Relaxed point defects in SbPt5Y10 (P4/nbm)

Each is one defect in a periodic cell, named by the atoms that it adds and removes. Nearby atoms may have rearranged, and its site needn't be the most stable one. Unless it was free, the lattice is the bulk crystal's, which may come from another functional.

One interstitial H atom (HPt10Sb2Y20, net moment 1 μB), relaxed in r2SCAN with the lattice free:
33
Lattice="7.8087 0 0 0 7.8087 0 0 0 13.1277" pbc="T T T"
Sb 3.907 3.905 0.002
Y 2.644 1.207 1.521
Y 6.609 2.645 1.535
Y 1.205 5.165 1.535
Y 5.169 6.603 1.521
Pt 4.979 1.065 3.358
Pt 1.078 2.828 3.362
Y 3.907 3.905 3.386
Pt 6.736 4.982 3.362
Pt 2.834 6.745 3.358
Y 0.002 0.001 3.648
Y 2.714 1.292 5.216
Y 6.511 2.706 5.228
Y 1.303 5.104 5.228
Y 5.1 6.518 5.216
Pt 3.907 3.905 6.463
H 0.002 3.905 6.563
Pt 0.002 0.001 6.663
Y 5.198 1.193 7.91
Y 1.201 2.605 7.898
Y 6.612 5.205 7.898
Y 2.615 6.617 7.909
Y 3.907 3.905 9.478
Y 0.002 0.001 9.74
Pt 2.843 1.073 9.768
Pt 6.734 2.829 9.763
Pt 1.079 4.98 9.763
Pt 4.971 6.737 9.768
Y 5.113 1.263 11.604
Y 1.263 2.703 11.591
Y 6.551 5.107 11.591
Y 2.7 6.547 11.604
Sb 0.002 0.001 13.123
